Relaxed crystal structures

Sc2Te3 (Fddd), relaxed in HSE06:
{"group": "Fddd", "origin": 2, "cell": {"a": 8.306, "b": 11.713, "c": 24.791}, "sites": [["Sc", "16g", 0.125, 0.125, 0.043], ["Sc", "16g", 0.125, 0.125, 0.375], ["Te", "16e", 0.3754, 0.125, 0.125], ["Te", "32h", 0.1224, 0.3737, 0.2074]]}

Bi2Te3 (Fddd), relaxed in HSE06:
{"group": "Fddd", "origin": 2, "cell": {"a": 9.002, "b": 12.564, "c": 26.688}, "sites": [["Bi", "16g", 0.125, 0.125, 0.0449], ["Bi", "16g", 0.125, 0.125, 0.3662], ["Te", "16e", 0.3725, 0.125, 0.125], ["Te", "32h", 0.1198, 0.3752, 0.2082]]}

YBiTe3 (Fddd), relaxed in HSE06:
{"group": "Fddd", "origin": 2, "cell": {"a": 8.752, "b": 12.546, "c": 26.639}, "sites": [["Bi", "16g", 0.125, 0.125, 0.0456], ["Y", "16g", 0.125, 0.125, 0.3746], ["Te", "16e", 0.3753, 0.125, 0.125], ["Te", "32h", 0.1239, 0.3742, 0.2056]]}

Ba3Sb2 (Fddd), relaxed in HSE06:
{"group": "Fddd", "origin": 2, "cell": {"a": 10.45, "b": 14.336, "c": 30.216}, "sites": [["Sb", "16g", 0.125, 0.125, 0.0368], ["Sb", "16g", 0.125, 0.125, 0.3851], ["Ba", "16e", 0.3335, 0.125, 0.125], ["Ba", "32h", 0.0969, 0.3582, 0.2]]}

Rb2As3 (Fddd), relaxed in HSE06:
{"group": "Fddd", "origin": 2, "cell": {"a": 15.948, "b": 8.976, "c": 20.421}, "sites": [["Rb", "16g", 0.125, 0.125, 0.2566], ["Rb", "16g", 0.125, 0.125, 0.4991], ["As", "16e", 0.2741, 0.125, 0.125], ["As", "32h", 0.1998, 0.3555, 0.1266]]}

LuBiTe3 (Fddd), relaxed in r2SCAN:
{"group": "Fddd", "origin": 2, "cell": {"a": 8.986, "b": 12.398, "c": 26.236}, "sites": [["Lu", "16g", 0.125, 0.125, 0.0429], ["Bi", "16g", 0.125, 0.125, 0.3638], ["Te", "16e", 0.3623, 0.125, 0.125], ["Te", "32h", 0.1192, 0.3721, 0.2118]]}

ScSbTe3 (Fddd), relaxed in HSE06:
{"group": "Fddd", "origin": 2, "cell": {"a": 8.363, "b": 12.069, "c": 26.031}, "sites": [["Sb", "16g", 0.125, 0.125, 0.0465], ["Sc", "16g", 0.125, 0.125, 0.3743], ["Te", "16e", 0.3771, 0.125, 0.125], ["Te", "32h", 0.1231, 0.3768, 0.2027]]}

YInTe3 (Fddd), relaxed in r2SCAN:
{"group": "Fddd", "origin": 2, "cell": {"a": 8.766, "b": 12.086, "c": 26.842}, "sites": [["In", "16g", 0.125, 0.125, 0.0544], ["Y", "16g", 0.125, 0.125, 0.3745], ["Te", "16e", 0.3923, 0.125, 0.125], ["Te", "32h", 0.1265, 0.3569, 0.2077]]}

PbThTe3 (Fddd), relaxed in r2SCAN:
{"group": "Fddd", "origin": 2, "cell": {"a": 9.164, "b": 13.001, "c": 27.469}, "sites": [["Th", "16g", 0.125, 0.125, 0.0416], ["Pb", "16g", 0.125, 0.125, 0.367], ["Te", "16e", 0.3609, 0.125, 0.125], ["Te", "32h", 0.1203, 0.3678, 0.2117]]}

PbThTe3 (Fddd), relaxed in HSE06:
{"group": "Fddd", "origin": 2, "cell": {"a": 9.27, "b": 12.952, "c": 27.275}, "sites": [["Th", "16g", 0.125, 0.125, 0.0414], ["Pb", "16g", 0.125, 0.125, 0.3668], ["Te", "16e", 0.357, 0.125, 0.125], ["Te", "32h", 0.1178, 0.368, 0.2116]]}

HfSnTe3 (Fddd), relaxed in r2SCAN:
{"group": "Fddd", "origin": 2, "cell": {"a": 8.679, "b": 12.309, "c": 25.502}, "sites": [["Hf", "16g", 0.125, 0.125, 0.042], ["Sn", "16g", 0.125, 0.125, 0.3644], ["Te", "16e", 0.3557, 0.125, 0.125], ["Te", "32h", 0.1254, 0.3627, 0.2157]]}

ZrSnTe3 (Fddd), relaxed in r2SCAN:
{"group": "Fddd", "origin": 2, "cell": {"a": 8.7, "b": 12.298, "c": 25.606}, "sites": [["Zr", "16g", 0.125, 0.125, 0.0419], ["Sn", "16g", 0.125, 0.125, 0.3642], ["Te", "16e", 0.3579, 0.125, 0.125], ["Te", "32h", 0.1256, 0.365, 0.2149]]}

ZrSnTe3 (Fddd), relaxed in HSE06:
{"group": "Fddd", "origin": 2, "cell": {"a": 8.732, "b": 12.287, "c": 25.471}, "sites": [["Zr", "16g", 0.125, 0.125, 0.0419], ["Sn", "16g", 0.125, 0.125, 0.3639], ["Te", "16e", 0.3554, 0.125, 0.125], ["Te", "32h", 0.1249, 0.3642, 0.2153]]}

ZrSnTe3 (Pnma), relaxed in HSE06:
{"group": "Pnma", "cell": {"a": 10.587, "b": 4.099, "c": 15.798}, "sites": [["Zr", "4c", 0.1539, 0.25, 0.0473], ["Sn", "4c", 0.0664, 0.25, 0.6559], ["Te", "4c", 0.0166, 0.25, 0.8882], ["Te", "4c", 0.1752, 0.25, 0.4829], ["Te", "4c", 0.2599, 0.25, 0.216]]}

ZrSnTe3 (R-3), relaxed in HSE06:
{"group": "R-3", "cell": {"a": 7.441, "c": 21.256}, "sites": [["Zr", "6c", 0, 0, 0.3406], ["Sn", "6c", 0, 0, 0.1476], ["Te", "18f", 0.3722, 0.0117, 0.0786]]}

ZrSnTe3 (C2/m), relaxed in HSE06:
{"group": "C2/m", "cell": {"a": 7.445, "b": 12.769, "c": 7.553, "beta": 107.99}, "sites": [["Zr", "4g", 0, 0.1559, 0], ["Sn", "4h", 0, 0.3298, 0.5], ["Te", "4i", 0.2088, 0, 0.2455], ["Te", "8j", 0.2429, 0.3199, 0.2268]]}

ZrSnTe3 (P21/m), relaxed in HSE06:
{"group": "P2_1/m", "cell": {"a": 6.742, "b": 4.065, "c": 13.038, "beta": 96.79}, "sites": [["Zr", "2e", 0.2503, 0.25, 0.4996], ["Sn", "2e", 0.2562, 0.25, 0.9222], ["Te", "2e", 0.5561, 0.25, 0.3627], ["Te", "2e", 0.727, 0.25, 0.9198], ["Te", "2e", 0.9438, 0.25, 0.636]]}
